Relaxed structures: F-43m TiCoSb(110) on F-43m BeS(110)

2 cells of TiCoSb(110) on 3 of BeS(110), with [001] along [1-1-2]; the film is strained by +2.0% and +2.0% in the plane and −1.3% along its normal. The learned potential PET-MAD placed the film on the substrate, for up to three pairs of terminations. DFT then relaxed up to 6 Å on each side of the interface, with the rest of the substrate held and the rest of the film rigid, and the same atoms of each slab alone.

The interface (33 Be, 22 Co, 33 S, 22 Sb and 22 Ti atoms), relaxed in r2SCAN+rVV10:
132
Lattice="3.4399 4.8647 0 -6.8798 4.8647 0 0 0 53.76" pbc="T T F"
S -1.722 3.59 6.976
S 1.717 3.59 6.976
S -1.722 8.455 6.976
Be -3.442 4.526 7.467
Be -0.002 4.526 7.467
Be -3.442 9.39 7.467
Be -1.718 2.434 8.726
Be 1.722 2.434 8.726
Be -1.718 7.299 8.726
S 0.002 1.22 8.784
S -3.438 6.085 8.784
S 0.002 6.085 8.784
S -1.719 3.641 10.482
S 1.72 3.641 10.482
Be -3.439 4.861 10.512
Be 0.001 4.861 10.512
S -1.719 8.506 10.482
Be -3.439 9.726 10.512
S 0 1.216 12.206
Be -1.72 2.432 12.206
Be 1.72 2.432 12.206
S -3.44 6.081 12.206
S 0 6.081 12.206
Be -1.72 7.297 12.206
Be 0 0 13.925
S -5.16 3.649 13.925
S -1.72 3.648 13.925
S 1.72 3.648 13.925
Be -3.44 4.865 13.925
Be 0 4.865 13.925
S 0 1.216 15.645
Be -1.72 2.432 15.645
Be 1.72 2.432 15.645
S -3.44 6.081 15.645
S 0 6.081 15.645
Be -1.72 7.297 15.645
Be 0 0 17.365
S -5.16 3.648 17.365
S -1.72 3.648 17.365
S 1.72 3.648 17.365
Be -3.44 4.865 17.365
Be 0 4.865 17.365
S 0 1.216 19.085
Be -1.72 2.432 19.085
Be 1.72 2.432 19.085
S -3.44 6.081 19.085
S 0 6.081 19.085
Be -1.72 7.297 19.085
S -1.717 3.656 20.797
S 1.718 3.663 20.798
Be -3.453 4.844 20.79
Be -6.877 4.864 20.796
Be -0.003 4.88 20.813
S -1.734 8.498 20.789
S 0.011 1.239 22.51
Be -1.693 2.436 22.519
S -3.49 6.051 22.51
S 0.018 6.112 22.533
Be -1.77 7.241 22.475
Be -5.157 7.291 22.48
S -1.73 3.741 24.139
Be -3.534 4.702 24.108
Be -0.03 0.041 24.197
S 1.819 3.619 24.228
Be -0.034 4.863 24.196
S -1.835 8.436 24.165
Co -1.004 4.492 26.243
Sb -0.228 1.92 26.338
Ti -1.912 7.14 26.333
Ti 1.405 4.485 26.437
Co -4.574 7.202 26.424
Sb -3.547 4.851 26.597
Sb -0.257 5.779 28.349
Co -4.539 3.303 28.371
Ti -1.928 3.289 28.38
Ti -5.375 5.893 28.437
Sb -3.626 8.298 28.423
Co -1.148 0.918 28.458
Sb -3.667 4.571 30.42
Co -1.107 4.564 30.406
Ti 1.472 4.58 30.43
Co -4.534 7 30.427
Ti -1.953 6.99 30.414
Sb -0.229 2.162 30.451
Co -1.104 0.912 32.461
Co -4.544 3.344 32.461
Ti -1.956 3.361 32.461
Ti -5.396 5.793 32.461
Sb -0.227 5.799 32.46
Sb -3.667 8.232 32.46
Sb -0.227 2.151 34.497
Sb -3.667 4.583 34.497
Co -1.104 4.56 34.498
Ti 1.484 4.577 34.498
Co -4.544 6.993 34.498
Ti -1.956 7.01 34.498
Co -1.104 0.912 36.536
Co -4.544 3.344 36.536
Ti -1.956 3.361 36.536
Ti -5.396 5.793 36.536
Sb -0.227 5.799 36.535
Sb -3.667 8.232 36.535
Sb -0.227 2.151 38.572
Sb -3.667 4.583 38.572
Co -1.104 4.56 38.573
Ti 1.484 4.577 38.574
Co -4.544 6.993 38.573
Ti -1.956 7.01 38.574
Co -1.104 0.912 40.611
Co -4.544 3.344 40.611
Ti -1.956 3.361 40.611
Ti -5.396 5.793 40.611
Sb -0.227 5.799 40.61
Sb -3.667 8.232 40.61
Co -1.109 4.556 42.608
Ti 1.481 4.571 42.617
Co -4.549 6.988 42.608
Ti -1.959 7.004 42.617
Sb -0.233 2.146 42.656
Sb -3.673 4.578 42.656
Sb -0.23 5.803 44.62
Sb -3.669 8.235 44.62
Co -1.14 0.869 44.672
Co -4.58 3.301 44.672
Ti -1.95 3.369 44.734
Ti -5.39 5.801 44.734
Co -1.15 4.5 46.505
Ti 1.437 4.513 46.538
Co -4.59 6.933 46.505
Ti -2.003 6.946 46.538
Sb -0.282 2.078 46.852
Sb -3.721 4.511 46.852

The strained slab of F-43m TiCoSb(110) alone (22 Co, 22 Sb and 22 Ti atoms), relaxed in r2SCAN+rVV10:
66
Lattice="3.4399 4.8647 0 -6.8798 4.8647 0 0 0 34.56" pbc="T T F"
Sb -0.343 2.008 6.929
Sb -3.783 4.441 6.929
Co -1.167 4.49 7.308
Ti 1.388 4.454 7.279
Co -4.607 6.923 7.309
Ti -2.053 6.887 7.279
Co -1.175 0.831 9.119
Co -4.615 3.263 9.119
Ti -1.965 3.362 9.072
Ti -5.405 5.795 9.072
Sb -0.243 5.797 9.197
Sb -3.683 8.229 9.197
Sb -0.268 2.115 11.152
Sb -3.708 4.547 11.152
Co -1.136 4.535 11.193
Ti 1.441 4.529 11.19
Co -4.576 6.968 11.193
Ti -1.999 6.961 11.19
Co -1.135 0.885 13.207
Co -4.575 3.318 13.207
Ti -1.987 3.335 13.207
Ti -5.427 5.767 13.207
Sb -0.258 5.773 13.205
Sb -3.698 8.205 13.205
Sb -0.258 2.124 15.243
Co -1.135 4.534 15.244
Sb -3.698 4.557 15.243
Ti 1.453 4.551 15.244
Co -4.575 6.966 15.244
Ti -1.987 6.983 15.244
Co -1.135 0.885 17.281
Co -4.575 3.318 17.281
Ti -1.987 3.335 17.282
Ti -5.427 5.767 17.282
Sb -0.258 5.773 17.28
Sb -3.698 8.205 17.28
Sb -0.258 2.124 19.318
Co -1.135 4.534 19.319
Sb -3.698 4.557 19.318
Ti 1.453 4.551 19.319
Co -4.575 6.966 19.319
Ti -1.987 6.983 19.319
Co -1.135 0.885 21.356
Co -4.575 3.318 21.356
Ti -1.987 3.335 21.357
Ti -5.427 5.767 21.357
Sb -0.258 5.773 21.355
Sb -3.698 8.205 21.355
Sb -0.264 2.119 23.402
Co -1.14 4.529 23.353
Ti 1.45 4.545 23.363
Sb -3.704 4.551 23.402
Co -4.58 6.962 23.353
Ti -1.99 6.977 23.363
Co -1.171 0.842 25.418
Co -4.611 3.275 25.418
Sb -0.26 5.777 25.366
Sb -3.7 8.209 25.366
Ti -1.981 3.343 25.479
Ti -5.42 5.775 25.479
Co -1.18 4.474 27.251
Ti 1.406 4.487 27.283
Co -4.62 6.906 27.251
Ti -2.034 6.919 27.283
Sb -0.312 2.052 27.598
Sb -3.752 4.484 27.598
